Relaxed surfaces of La5Ga2Ni2PtSi3BrF (P3m1)

Miller indices refer to the conventional cell with roughly a = 4.2 Å, c = 22.0 Å. A slab's termination, or an adsorbate's site, needn't be the most stable one. Unless it was free, the lattice is the bulk crystal's, which may come from another functional.

A (0001) slab (1 Br, 1 F, 2 Ga, 5 La, 2 Ni, 1 Pt and 3 Si atoms, net moment 0.4 μB), relaxed in r2SCAN+rVV10 with the first 7 atoms held:
15
Lattice="4.1721 0 0 -2.086 3.6131 0 0 0 35.4597" pbc="T T F"
La 0 0 13.109
Ni 2.086 1.204 15.139
Si 0 2.409 15.096
La 0 0 17.227
Si 2.086 1.204 19.296
Ni 0 2.409 19.27
La 0 0 21.316
F 0 2.409 7.498
La 0 0 8.534
Ga 2.086 1.204 10.478
Ga 0 2.409 10.986
Pt 2.086 1.204 23.487
Si 0 2.409 23.613
La 0 0 25.583
Br 2.086 1.204 27.521

A (11-20) slab (5 Br, 5 F, 10 Ga, 25 La, 10 Ni, 5 Pt and 15 Si atoms, net moment 2.6 μB), relaxed in r2SCAN+rVV10:
75
Lattice="7.2262 0 0 0 21.8356 0 0 0 23.9842" pbc="T T F"
Si 5.982 15.079 7.535
Ga 6.003 3.363 7.652
La 3.498 16.76 7.652
Br 1.52 19.288 7.723
Ga 1.042 2.182 7.753
La 3.158 4.694 7.768
Si 5.92 6.07 7.926
La 3.657 12.897 7.898
Pt 1.159 14.961 7.913
F 5.726 21.365 7.949
La 3.511 0.15 8.006
La 3.814 8.647 8.041
Si 1.358 10.667 7.978
Ni 0.937 6.686 8.23
Ni 6.306 10.758 8.223
La 0.082 17.01 9.743
Ga 4.829 2.233 9.792
Pt 4.957 15.048 9.813
Br 4.836 19.011 9.758
La 7.131 21.756 9.844
Ga 2.341 2.564 9.885
Ni 4.772 6.627 9.881
Ni 2.505 10.867 9.927
La 0.071 12.919 9.876
Si 2.539 15.128 9.916
Si 2.447 6.663 9.968
La 0.012 8.713 9.954
Si 4.849 10.867 9.971
F 2.412 21.227 9.962
La 0.076 4.657 10.187
La 3.609 0.158 11.992
Ga 1.131 2.037 11.992
Ga 5.93 2.502 11.992
La 3.633 4.643 11.992
Ni 1.222 6.734 11.992
Si 5.908 6.733 11.992
La 3.601 8.829 11.992
Si 1.286 10.896 11.992
Ni 6.091 10.87 11.992
La 3.751 12.976 11.992
Pt 1.306 15.093 11.992
Si 6.11 15.265 11.992
La 3.694 17.057 11.992
Br 1.178 19.135 11.992
F 5.954 21.141 11.992
La 0.076 4.657 13.797
Si 2.447 6.663 14.016
La 0.012 8.713 14.03
Si 4.849 10.867 14.013
F 2.412 21.227 14.022
Ga 2.341 2.564 14.099
Ni 4.772 6.627 14.103
Ni 2.505 10.867 14.057
La 0.071 12.919 14.108
Si 2.539 15.128 14.068
La 7.131 21.756 14.14
Ga 4.829 2.233 14.192
Pt 4.957 15.048 14.171
La 0.082 17.01 14.241
Br 4.836 19.011 14.226
Ni 0.937 6.686 15.754
Ni 6.306 10.758 15.761
La 3.814 8.647 15.943
La 3.511 0.15 15.978
Si 1.358 10.667 16.006
F 5.726 21.365 16.036
Si 5.92 6.07 16.058
La 3.657 12.897 16.086
Pt 1.159 14.961 16.071
Ga 1.042 2.182 16.231
La 3.158 4.694 16.216
Ga 6.003 3.363 16.332
La 3.498 16.76 16.332
Br 1.52 19.288 16.261
Si 5.982 15.079 16.449

A (10-15) slab (4 Br, 4 F, 8 Ga, 20 La, 8 Ni, 4 Pt and 12 Si atoms), relaxed in r2SCAN+rVV10 with the first 30 atoms held:
60
Lattice="4.1721 0 0 2.086 28.34 0 0 0 25.0761" pbc="T T F"
Ni 2.086 2.962 10.61
Si 4.172 8.623 10.604
Si 2.086 25.783 10.733
La 2.086 10.822 10.86
Ga 4.172 20.346 10.924
La 4.172 5.306 10.986
La 4.172 16.819 11.133
La 4.172 28.192 11.163
Br 4.172 13.249 11.305
La 2.086 22.716 11.322
Pt 2.086 7.737 11.434
Ga 2.086 19.197 11.537
Si 4.172 2.214 11.554
F 2.086 15.57 11.662
Ni 4.172 25.048 11.688
Ni 4.172 0.659 13.393
Si 2.086 6.32 13.388
Si 4.172 23.48 13.517
La 4.172 8.519 13.644
Ga 2.086 18.042 13.708
La 2.086 3.002 13.769
La 2.086 14.516 13.917
La 2.086 25.889 13.947
Br 2.086 10.946 14.089
La 4.172 20.413 14.106
Pt 4.172 5.434 14.218
Ga 4.172 16.894 14.321
Si 4.172 28.251 14.338
F 4.172 13.267 14.446
Ni 2.086 22.745 14.472
Si 2.086 11.03 7.838
La 4.172 13.084 8.08
Ga 2.086 22.657 8.094
Ni 4.172 5.17 8.228
Si 4.172 28.034 8.185
La 2.086 7.761 8.344
La 4.172 2.081 8.472
Br 2.086 15.45 8.456
La 4.172 25.027 8.495
Pt 4.172 10.056 8.58
La 2.086 19.165 8.561
F 4.172 17.889 8.717
Ga 4.172 21.555 8.71
Si 2.086 4.515 8.777
Ni 2.086 27.29 8.837
Si 4.172 3.949 16.155
Si 2.086 21.269 16.283
Ni 4.172 26.838 16.281
La 2.086 6.208 16.414
La 4.172 0.744 16.484
La 4.172 12.254 16.607
La 4.172 23.694 16.628
Ga 4.172 15.912 16.729
Br 4.172 8.618 16.813
La 2.086 18.189 16.771
Pt 2.086 3.194 16.856
Ga 2.086 14.695 16.946
Ni 4.172 20.691 16.906
Si 2.086 26.075 16.931
F 2.086 11.408 17.368

A (01-13) slab (4 Br, 4 F, 8 Ga, 20 La, 8 Ni, 4 Pt and 12 Si atoms, net moment 1.3 μB), relaxed in r2SCAN+rVV10 with the first 22 atoms held:
60
Lattice="4.1721 0 0 -2.086 24.3779 0 0 0 28.4149" pbc="T T F"
Si 2.086 12.392 12.124
La 0 14.736 12.304
Si 2.086 17.343 12.355
La 2.086 5.779 12.717
Ga 0 2.938 12.783
Si 0 8.094 12.912
F 0 24.349 12.911
Pt 0 17.741 13.502
La 2.086 20.078 13.686
Ni 2.086 8.669 13.972
La 0 11.074 14.122
Ni 2.086 13.44 14.293
Ga 0 4.451 14.721
La 2.086 1.601 14.791
Br 2.086 23.078 14.886
Si 0 13.998 15.36
La 2.086 16.343 15.541
Si 0 18.95 15.591
Ga 2.086 4.544 16.019
La 0 7.386 15.953
F 0 1.577 16.147
Si 2.086 9.701 16.149
Ga 0 0.64 8.227
Ni 2.086 10.519 8.211
Br 2.086 20.176 8.317
La 0 22.685 8.666
Si 0 10.872 9.008
La 2.086 13.161 9.105
Si 0 15.542 9.283
Ga 2.086 1.364 9.406
La 0 4.199 9.53
Si 2.086 6.486 9.844
F 2.086 22.771 9.929
Pt 2.086 16.271 10.109
La 0 18.433 10.304
Ni 0 7.058 10.71
La 2.086 9.46 10.902
Ni 0 11.913 11.064
Ga 2.086 2.891 11.41
La 0 0.135 11.653
Br 0 21.409 11.679
Pt 2.086 19.278 16.811
La 0 21.645 16.96
Ni 0 10.181 17.218
La 2.086 12.613 17.208
Ni 0 15.052 17.517
La 0 3.293 18.072
Ga 2.086 5.944 18.077
Br 2.086 0.056 18.291
Si 2.086 15.544 18.546
La 0 17.946 18.736
Si 2.086 20.405 18.908
Ga 0 6.603 19.145
F 2.086 2.888 19.154
La 2.086 8.98 19.212
Si 0 11.271 19.272
Ni 2.086 11.903 19.924
Pt 0 20.925 20.002
La 0 14.066 20.213
La 2.086 22.928 20.218

A (11-22) slab (5 Br, 5 F, 10 Ga, 25 La, 10 Ni, 5 Pt and 15 Si atoms, net moment 2 μB), relaxed in r2SCAN+rVV10 with the first 33 atoms held:
75
Lattice="7.2262 0 0 0 22.2306 0 0 0 27.5555" pbc="T T F"
Br 4.817 18.065 11.54
La 3.613 7.446 11.634
F 2.409 20.045 11.918
Si 1.204 9.478 12.023
Ni 6.022 9.453 12.018
La 0 20.659 12.035
Ga 4.817 0.481 12.427
La 3.613 11.462 12.402
Ga 2.409 0.966 12.52
Pt 1.204 13.582 12.807
Si 6.022 13.733 12.836
La 0 3.01 12.911
La 3.613 15.558 13.184
Si 2.409 4.961 13.283
Ni 4.817 5.004 13.292
Br 1.204 17.674 13.589
La 0 7.054 13.683
F 6.022 19.654 13.967
Ni 2.409 9.061 14.067
Si 4.817 9.087 14.072
La 3.613 20.267 14.084
Ga 1.204 0.09 14.476
La 0 11.07 14.451
Ga 6.022 0.575 14.569
Pt 4.817 13.191 14.856
Si 2.409 13.342 14.885
La 3.613 2.618 14.96
La 0 15.167 15.233
Ni 1.204 4.612 15.341
Si 6.022 4.57 15.332
Br 4.817 17.282 15.638
La 3.613 6.663 15.732
F 2.409 19.262 16.016
La 0.147 21.893 8.167
Ga 4.632 1.301 8.267
Ga 2.331 2.412 8.277
F 1.876 20.354 8.658
La 6.846 3.867 8.775
Si 2.309 5.238 9.192
Ni 4.566 5.748 9.598
La 0.148 7.7 9.73
F 6.207 20.391 9.696
Si 4.927 9.719 10.029
La 3.678 21.07 10.023
Ni 2.652 9.73 10.285
Ga 1.294 1.139 10.385
Ga 6.017 1.362 10.436
La 7.208 11.878 10.447
Si 2.255 14.126 10.616
Pt 4.654 13.887 10.866
La 6.957 15.713 10.931
La 3.721 3.352 11.052
Ni 1.182 5.355 11.233
Si 6.067 5.391 11.304
La 0.176 19.838 16.006
Si 1.167 8.698 16.071
Ni 6.046 8.678 16.118
La 3.592 10.699 16.535
Ga 4.798 21.968 16.541
Ga 2.359 0.265 16.833
Si 6.063 12.878 16.887
La 7.065 2.178 17.046
Pt 1.26 12.77 17.012
Ni 4.564 4.395 17.067
Si 2.291 3.989 17.275
La 3.591 14.771 17.431
La 0.073 6.243 17.624
Ni 2.606 8.33 17.806
Br 1.06 16.668 17.756
Si 4.892 8.221 18.055
La 7.202 10.322 18.495
Pt 4.703 12.327 18.808
Si 2.314 12.386 19.209
La 7.026 14.136 19.405
Br 4.969 16.298 19.658

A (10-13) slab (4 Br, 4 F, 8 Ga, 20 La, 8 Ni, 4 Pt and 12 Si atoms, net moment 0.6 μB), relaxed in r2SCAN+rVV10 with the first 26 atoms held:
60
Lattice="4.1721 0 0 2.086 24.3779 0 0 0 29.4998" pbc="T T F"
La 2.086 22.124 12.147
Ga 4.172 19.725 12.3
Pt 4.172 9.173 12.441
La 2.086 6.704 12.559
Ni 4.172 4.336 12.729
Ga 2.086 18.748 13.16
La 4.172 16.34 13.309
Si 2.086 3.824 13.819
La 4.172 1.435 13.978
F 2.086 15.245 14.11
Si 4.172 23.369 14.109
Br 4.172 12.904 14.293
La 2.086 10.439 14.414
Si 4.172 8.239 14.666
Ni 2.086 22.872 15.207
La 4.172 20.518 15.383
Ga 2.086 18.119 15.537
Pt 2.086 7.566 15.677
La 4.172 5.097 15.796
Ni 2.086 2.729 15.965
Ga 4.172 17.141 16.396
La 2.086 14.734 16.546
Si 4.172 2.217 17.055
La 4.172 24.206 17.214
F 4.172 13.638 17.346
Si 2.086 21.762 17.345
La 2.086 13.675 7.945
Br 4.172 16.093 7.87
Si 4.172 11.61 8.184
Ga 2.086 21.343 8.966
Pt 2.086 10.817 9.119
La 4.172 23.651 9.067
La 4.172 8.52 9.42
Ni 2.086 5.969 9.907
Ga 4.172 20.431 9.889
La 2.086 17.962 10.145
Si 4.172 5.451 10.575
Si 4.172 0.553 10.889
La 2.086 3.053 10.867
F 4.172 16.879 10.896
Br 2.086 14.489 11
La 4.172 12.056 11.197
Si 2.086 9.885 11.396
Ni 2.086 0.112 11.963
Br 2.086 11.213 17.607
La 4.172 8.737 17.657
Si 2.086 6.505 17.878
Ni 4.172 21.419 18.397
La 2.086 18.956 18.652
Pt 4.172 6.021 18.808
La 2.086 3.543 18.939
Ga 4.172 16.615 18.917
Ni 4.172 1.345 19.281
Ga 2.086 15.59 19.558
La 4.172 13.292 19.735
Si 2.086 0.762 20.082
La 2.086 22.771 20.345
F 2.086 12.403 20.546
Si 4.172 20.411 20.453
Ni 2.086 20.252 21.335

A (10-11) slab (3 Br, 3 F, 6 Ga, 15 La, 6 Ni, 3 Pt and 9 Si atoms, net moment 1.7 μB), relaxed in r2SCAN+rVV10 with the first 18 atoms held:
45
Lattice="4.1721 0 0 2.086 22.1325 0 0 0 26.8379" pbc="T T F"
La 2.086 4.006 11.385
F 2.086 20.724 11.709
Pt 4.172 14.429 11.889
La 2.086 8.069 12.057
Ga 4.172 1.757 12.233
Br 4.172 18.538 12.569
La 2.086 12.102 12.724
Si 4.172 5.77 12.897
Ga 2.086 1.073 13.341
La 2.086 16.217 13.405
Ni 4.172 9.888 13.579
Ni 2.086 5.616 14.093
La 2.086 20.947 14.188
Si 4.172 14.187 14.29
Si 2.086 9.717 14.771
La 4.172 3.416 14.949
F 4.172 20.134 15.274
Pt 2.086 13.839 15.453
La 4.172 4.557 8.038
Ga 2.086 2.316 8.599
La 4.172 8.611 8.771
Br 2.086 19.073 9.063
Si 2.086 6.405 9.356
La 4.172 12.636 9.461
Ga 4.172 1.709 9.72
La 4.172 16.866 9.901
Ni 2.086 10.505 10.179
Ni 4.172 6.201 10.513
Si 2.086 14.842 10.604
La 4.172 21.586 10.713
Si 4.172 10.263 11.254
La 4.172 7.498 15.49
Ga 2.086 1.288 15.904
Br 2.086 17.867 16.236
La 4.172 11.508 16.299
Si 2.086 5.198 16.482
Ga 4.172 0.474 16.831
La 4.172 15.493 17.018
Ni 4.172 5.54 17.297
La 4.172 20.464 17.669
Si 2.086 13.367 17.847
Ni 2.086 6.806 18.056
Si 4.172 7.257 18.686
F 2.086 19.844 18.704
Pt 4.172 13.298 18.814

A (11-21) slab (5 Br, 5 F, 10 Ga, 25 La, 10 Ni, 5 Pt and 15 Si atoms, net moment 1.5 μB), relaxed in r2SCAN+rVV10 with the first 29 atoms held:
75
Lattice="7.2262 0 0 3.6131 21.935 0 0 0 25.8312" pbc="T T F"
Ni 2.409 10.373 10.985
Si 4.817 10.399 10.988
La 7.226 12.41 11.18
Pt 4.817 14.559 11.385
Si 9.635 14.712 11.4
La 7.226 16.562 11.577
Br 4.817 18.705 11.781
F 9.635 20.712 11.973
La 7.226 21.334 12.033
Ga 1.204 1.48 12.231
Ga 6.022 1.971 12.278
La 3.613 4.042 12.476
Si 6.022 6.02 12.665
Ni 1.204 6.063 12.669
La 3.613 8.141 12.868
Ni 6.022 10.175 13.062
Si 8.431 10.201 13.065
La 3.613 12.211 13.257
Pt 8.431 14.36 13.462
Si 6.022 14.513 13.477
La 3.613 16.363 13.653
Br 8.431 18.507 13.858
F 6.022 20.514 14.05
La 3.613 21.136 14.109
Ga 4.817 1.281 14.308
Ga 2.409 1.773 14.355
La 7.226 3.844 14.553
Si 2.409 5.822 14.742
Ni 4.817 5.865 14.746
F 9.379 21.286 7.864
La 3.557 0.084 7.97
Ga 1.095 2.18 7.957
Ga 5.993 3.166 8.031
La 3.21 4.493 8.28
Si 5.951 5.835 8.589
F 5.385 20.653 8.607
Ni 8.2 6.406 8.895
La 3.77 8.422 8.874
Si 8.533 10.421 9.001
Ni 6.261 10.466 9.243
La 3.577 12.659 9.201
Si 5.855 14.908 9.152
Pt 8.259 14.718 9.431
La 3.358 16.549 9.352
Br 8.326 19.008 9.767
La 10.71 21.542 9.821
Ga 2.357 1.94 10.133
Ga 4.861 1.854 10.085
Si 2.476 6.249 10.645
Ni 4.811 6.193 10.587
La 7.385 4.194 10.679
La 7.211 8.243 10.77
La 7.198 7.896 14.9
Ni 2.431 9.996 15.123
Si 4.775 10.008 15.093
La 7.188 12.046 15.388
Si 2.427 14.26 15.527
Pt 4.843 14.164 15.638
La 7.171 16.133 15.854
Br 4.776 18.222 16.024
F 9.542 20.533 15.958
La 7.303 20.913 16.058
Ga 1.184 1.126 16.408
Ni 8.169 5.804 16.48
Ga 5.973 1.725 16.643
La 3.432 3.609 16.675
Si 5.896 5.401 16.735
Ni 6.219 9.769 16.833
La 3.69 7.696 16.861
Si 8.5 9.698 17.072
La 3.561 11.887 17.35
Pt 8.266 13.948 17.506
Br 8.374 18.169 17.818
Si 5.859 14.039 17.898
La 3.352 15.775 17.886

A (10-12) slab (3 Br, 3 F, 6 Ga, 15 La, 6 Ni, 3 Pt and 9 Si atoms, net moment 0.6 μB), relaxed in r2SCAN+rVV10 with the first 18 atoms held:
45
Lattice="4.1721 0 0 0 23.0002 0 0 0 25.7761" pbc="T T F"
Ni 2.086 4.458 11.096
F 2.086 19.753 11.083
Ni 0 8.758 11.25
La 0 2.152 11.601
Br 0 17.461 11.593
La 2.086 15.038 12.06
Ga 2.086 22.799 12.091
Si 2.086 8.404 12.402
Si 0 12.895 12.619
La 0 6.062 12.895
Ga 0 21.952 13.079
Si 2.086 3.66 13.369
La 2.086 19.589 13.566
Pt 2.086 12.371 13.714
La 0 9.943 14.18
Ni 0 3.323 14.526
F 0 18.618 14.513
Ni 2.086 7.623 14.68
Ni 2.086 9.608 8.222
Br 2.086 18.638 8.198
La 2.086 3.212 8.306
Ga 0 0.919 8.575
La 0 16.261 8.641
Si 0 9.427 9.066
Si 2.086 14.256 9.16
Ga 2.086 0.139 9.593
La 2.086 7.193 9.596
Si 0 4.686 9.94
Pt 0 13.642 10.235
La 0 20.728 10.207
La 2.086 11.234 10.66
La 2.086 1.018 15.012
Br 2.086 16.217 15.159
La 0 13.746 15.506
Ga 0 21.771 15.681
Si 0 7.263 15.8
Si 2.086 11.51 16.021
La 2.086 4.824 16.214
Ga 2.086 20.823 16.445
Si 0 2.546 16.714
La 0 18.56 16.927
Pt 0 11.279 17.098
La 2.086 8.851 17.306
Ni 2.086 2.466 17.589
F 2.086 17.828 17.882

A (01-11) slab (3 Br, 3 F, 6 Ga, 15 La, 6 Ni, 3 Pt and 9 Si atoms, net moment 1.3 μB), relaxed in r2SCAN+rVV10 with the first 27 atoms held:
45
Lattice="4.1721 0 0 -2.086 22.1325 0 0 0 30.5829" pbc="T T F"
La 2.086 0.584 12.146
Si 0 7.343 12.249
Si 2.086 11.683 12.751
Ga 0 3.33 12.913
La 0 17.987 12.929
F 0 0.164 13.436
Ni 2.086 7.582 13.43
La 0 13.872 13.61
Ga 2.086 3.039 14.181
La 0 9.838 14.277
Si 2.086 16.35 14.42
La 0 5.776 14.949
Br 0 20.504 14.954
Ni 2.086 12.05 15.132
Pt 0 16.395 15.634
La 0 1.174 15.711
Si 2.086 7.933 15.813
Si 0 12.273 16.316
Ga 2.086 3.92 16.477
La 2.086 18.576 16.493
F 2.086 0.754 17.001
Ni 0 8.172 16.994
La 2.086 14.462 17.174
Ga 0 3.629 17.746
La 2.086 10.428 17.842
Si 0 16.94 17.985
Br 2.086 21.094 18.518
La 0 4.779 8.051
Si 2.086 6.712 8.981
Ga 2.086 2.823 9.278
Ni 0 7.097 9.938
Ga 0 2.473 10.527
La 2.086 9.169 10.857
Br 2.086 19.875 11.461
La 2.086 5.138 11.558
Ni 0 11.4 11.966
Ni 0 12.49 18.701
La 2.086 1.811 19.17
Pt 2.086 16.944 19.306
Si 2.086 12.846 19.678
La 0 19.001 20.176
F 0 1.522 20.344
La 0 14.965 20.678
Si 2.086 17.246 21.687
Pt 0 17.446 22.6

A (01-12) slab (3 Br, 3 F, 6 Ga, 15 La, 6 Ni, 3 Pt and 9 Si atoms, net moment 2.5 μB), relaxed in r2SCAN+rVV10 with the first 22 atoms held:
45
Lattice="4.1721 0 0 0 23.0002 0 0 0 28.9022" pbc="T T F"
La 0 14.484 12.102
Br 0 21.244 12.402
Si 2.086 17.058 12.519
La 2.086 1.13 12.716
Ni 2.086 8.242 12.899
Ga 0 3.961 13.047
La 0 10.602 13.387
Pt 0 17.29 13.711
Ni 2.086 12.92 13.888
F 0 0.915 14.055
La 2.086 19.578 14.222
Ga 2.086 3.871 14.346
La 0 6.693 14.68
Si 0 13.323 15.023
Si 2.086 8.958 15.199
La 2.086 15.619 15.532
Br 2.086 22.38 15.832
Si 0 18.193 15.949
La 0 2.265 16.146
Ni 0 9.377 16.329
Ga 2.086 5.096 16.477
La 2.086 11.737 16.817
La 0 4.679 8.023
Si 2.086 6.73 8.657
Ga 2.086 2.945 9.539
Ni 0 7.269 9.541
La 2.086 9.445 10.117
Ga 0 2.797 10.816
Ni 0 11.796 10.871
La 2.086 5.575 11.444
Si 2.086 12.22 11.632
Si 0 7.887 11.797
Pt 2.086 18.315 17.191
Ni 0 13.921 17.358
F 2.086 1.956 17.661
Ga 0 4.995 17.725
La 0 20.7 17.707
Si 2.086 14.418 18.262
La 0 16.678 18.916
Si 2.086 19.175 19.397
La 2.086 3.454 19.471
Br 0 0.291 19.645
Pt 0 19.447 20.588
F 0 3.346 20.66
La 2.086 21.373 21.178

A (10-10) slab (3 Br, 3 F, 6 Ga, 15 La, 6 Ni, 3 Pt and 9 Si atoms, net moment 0.5 μB), relaxed in r2SCAN+rVV10 with the first 20 atoms held:
45
Lattice="4.1721 0 0 0 21.8356 0 0 0 26.4794" pbc="T T F"
Ga 2.086 2.084 11.433
Ni 2.086 6.689 11.433
Si 2.086 10.845 11.433
Pt 2.086 15.024 11.433
Br 2.086 19.189 11.433
La 0 4.658 12.637
La 0 8.776 12.637
La 0 12.865 12.637
La 0 17.035 12.637
La 0 21.83 12.637
Ga 2.086 2.578 13.842
Si 2.086 6.645 13.842
Ni 2.086 10.819 13.842
Si 2.086 15.177 13.842
F 2.086 21.205 13.842
Ga 0 2.084 15.046
Ni 0 6.689 15.046
Si 0 10.845 15.046
Pt 0 15.024 15.046
Br 0 19.189 15.046
Br 0 19.227 7.853
La 2.086 17.13 9.074
La 2.086 8.847 9.232
La 2.086 0.007 9.324
La 2.086 12.893 9.316
La 2.086 4.72 9.392
Ga 0 2.483 9.989
Si 0 15.256 10.092
Si 0 6.851 10.253
F 0 21.127 10.27
Ni 0 10.907 10.356
La 2.086 8.822 15.649
La 2.086 16.953 16.274
La 2.086 21.802 16.283
La 2.086 5.043 16.38
La 2.086 12.813 16.401
F 0 21.15 17.215
Ga 0 2.816 17.486
Si 0 7.397 17.459
Si 0 14.995 17.479
Ni 0 9.78 17.607
Ni 2.086 8.085 18.14
Si 2.086 10.294 18.336
Pt 2.086 15.166 18.447
Ga 2.086 2.293 18.454
